Relaxed crystal structures

Lu2Ti2O7 (Fd-3m), relaxed in r2SCAN:
{"group": "Fd-3m", "origin": 2, "cell": {"a": 10.014}, "sites": [["Lu", "16c", 0, 0, 0], ["Ti", "16d", 0.5, 0.5, 0.5], ["O", "8a", 0.125, 0.125, 0.125], ["O", "48f", 0.4183, 0.125, 0.125]]}

Sm2Sn2O7 (Fd-3m), relaxed in r2SCAN:
{"group": "Fd-3m", "origin": 2, "cell": {"a": 10.534}, "sites": [["Sm", "16c", 0, 0, 0], ["Sn", "16d", 0.5, 0.5, 0.5], ["O", "8a", 0.125, 0.125, 0.125], ["O", "48f", 0.4156, 0.125, 0.125]]}

Sm3SbO7 (Cmcm), relaxed in r2SCAN:
{"group": "Cmcm", "cell": {"a": 7.574, "b": 10.739, "c": 7.623}, "sites": [["Sm", "4a", 0, 0, 0], ["Sm", "8g", 0.234, 0.2665, 0.25], ["Sb", "4b", 0, 0.5, 0], ["O", "4c", 0, 0.1355, 0.25], ["O", "4c", 0, 0.4364, 0.25], ["O", "4c", 0, 0.8704, 0.25], ["O", "16h", 0.1925, 0.3771, 0.529]]}

SmSbO4 (P21/c), relaxed in r2SCAN:
{"group": "P2_1/c", "cell": {"a": 7.649, "b": 5.454, "c": 7.606, "beta": 99.7}, "sites": [["Sm", "4e", 0.1478, 0.2252, 0.3961], ["Sb", "4e", 0.3368, 0.7311, 0.1966], ["O", "4e", 0.1182, 0.5224, 0.1736], ["O", "4e", 0.1739, 0.4995, 0.626], ["O", "4e", 0.3317, 0.6331, 0.9427], ["O", "4e", 0.4373, 0.0908, 0.8014]]}

Sm3NbO7 (Cmcm), relaxed in r2SCAN:
{"group": "Cmcm", "cell": {"a": 10.809, "b": 7.412, "c": 7.595}, "sites": [["Sm", "4a", 0, 0, 0], ["Sm", "8g", 0.2265, 0.295, 0.25], ["Nb", "4b", 0, 0.5, 0], ["O", "4c", 0, 0.4251, 0.25], ["O", "8g", 0.1313, 0.0232, 0.25], ["O", "16h", 0.1274, 0.311, 0.5361]]}

Sm2Zr2O7 (Fd-3m), relaxed in r2SCAN:
{"group": "Fd-3m", "origin": 2, "cell": {"a": 10.625}, "sites": [["Sm", "16c", 0, 0, 0], ["Zr", "16d", 0.5, 0.5, 0.5], ["O", "8a", 0.125, 0.125, 0.125], ["O", "48f", 0.4135, 0.125, 0.125]]}

Lu2Sn2O7 (Fd-3m), relaxed in r2SCAN:
{"group": "Fd-3m", "origin": 2, "cell": {"a": 10.314}, "sites": [["Lu", "16c", 0, 0, 0], ["Sn", "16d", 0.5, 0.5, 0.5], ["O", "8a", 0.125, 0.125, 0.125], ["O", "48f", 0.4101, 0.125, 0.125]]}

Lu2TiO5 (Cmcm), relaxed in r2SCAN:
{"group": "Cmcm", "cell": {"a": 4.018, "b": 10.783, "c": 10.322}, "sites": [["Lu", "8f", 0, 0.1431, 0.0693], ["Ti", "4c", 0, 0.828, 0.25], ["O", "4c", 0, 0.2739, 0.25], ["O", "8f", 0, 0.0504, 0.6229], ["O", "8f", 0, 0.2917, 0.5908]]}

Sm3TaO7 (C2221), relaxed in r2SCAN:
{"group": "C222_1", "cell": {"a": 7.668, "b": 10.722, "c": 7.577}, "sites": [["Sm", "4a", 0.0333, 0, 0], ["Sm", "8c", 0.2327, 0.2685, 0.7587], ["Ta", "4a", 0.5014, 0, 0], ["O", "4b", 0, 0.1292, 0.25], ["O", "4b", 0, 0.5615, 0.25], ["O", "4b", 0, 0.8622, 0.25], ["O", "8c", 0.176, 0.3733, 0.041], ["O", "8c", 0.2012, 0.3788, 0.4769]]}

Sm2HgO4 (C2/m), relaxed in r2SCAN:
{"group": "C2/m", "cell": {"a": 13.762, "b": 3.743, "c": 10.191, "beta": 121.55}, "sites": [["Sm", "4i", 0.1195, 0, 0.4598], ["Sm", "4i", 0.3402, 0, 0.2004], ["Hg", "4i", 0.3859, 0, 0.8387], ["O", "4i", 0.0812, 0, 0.6536], ["O", "4i", 0.2692, 0, 0.3875], ["O", "4i", 0.2979, 0, 0.9433], ["O", "4i", 0.464, 0, 0.7213]]}

SmCuO2 (R-3m), relaxed in r2SCAN:
{"group": "R-3m", "cell": {"a": 3.666, "c": 17.023}, "sites": [["Sm", "3a", 0, 0, 0], ["Cu", "3b", 0, 0, 0.5], ["O", "6c", 0, 0, 0.3941]]}

CuAlO2 (R-3m), relaxed in r2SCAN:
{"group": "R-3m", "cell": {"a": 2.842, "c": 16.95}, "sites": [["Al", "3a", 0, 0, 0], ["Cu", "3b", 0, 0, 0.5], ["O", "6c", 0, 0, 0.3901]]}
